Crystal record: MgScTe2I (I-4m2)

This crystal was derived from MgScSe2I (I-4m2; itself a randomly generated crystal) by replacing Se by Te.

GPAW relaxed the cell in PBEsol, with GPAW's PBE PAW data sets, plane waves to 550 eV, Gaussian smearing of 0.02 eV. That geometry also served for G0W0@PBE (VASP). A copy was also relaxed with the machine-learned potential PET-MAD-S 1.6 and LAK (VASP).

Computing times, on virtual CPUs of a shared server
Method | k-points | One run
PBEsol (GPAW) | 7×7×7 | 6.1 min on 2 CPUs
LAK (VASP) | 7×7×7 | not given
r2SCANh (VASP) | 4×4×4 | not given
G0W0@PBE (VASP) | 3×3×3 | not given
PET-MAD-S 1.6 | n/a | under 1 s on 1 CPU
One run is the wall time to compute the 5-atom cell from scratch, at fixed geometry with those k-points, plus any analysis of its bands, orbitals and charges, which differs between methods.

A machine-learned potential finds that this structure, once disturbed, distorts and gains at least 26 meV per atom. The G0W0@PBE gap is rough, as its k-mesh is coarse. Spin-orbit coupling is left out of the properties listed below, though the crystal holds I and Te. The formation energy's elemental references include the I2 molecule.

The crystal is tetragonal (I-4m2). Its primitive cell in POSCAR format:
MgScTe2I
1.0
0 4.3322 0
4.3322 0 0
2.1661 -2.1661 -8.9652
Mg Sc Te I
1 1 2 1
Direct
0.75 0.75 0.5
0.5 0.5 0
0.5941 0.9059 0.1883
0.9059 0.5941 0.8117
0.25 0.25 0.5

Mg has 4 I at 3.06 and 2 Te at 2.79 Å; Sc has 4 Te at 2.75 Å.

Property | PBEsol | G0W0@PBE | PET-MAD-S 1.6 | LAK
Band gap (eV) | 0.83 | 1.98 | n/a | 1.45
Formation energy (eV/atom) | −0.886 | n/a | −1.090 | n/a
Volume per atom (Å³) | 33.65 | n/a | 35.00 | 36.66
Highest TO phonon at Γ (cm⁻¹) | 279 | n/a | 276 | n/a

In PBEsol the gap is direct; the valence edge is mainly Te p; the conduction edge is mainly Sc d and Mg s.

At 0 K, PBEsol finds it unstable, with imaginary vibration at the zone centre (down to 25i cm⁻¹).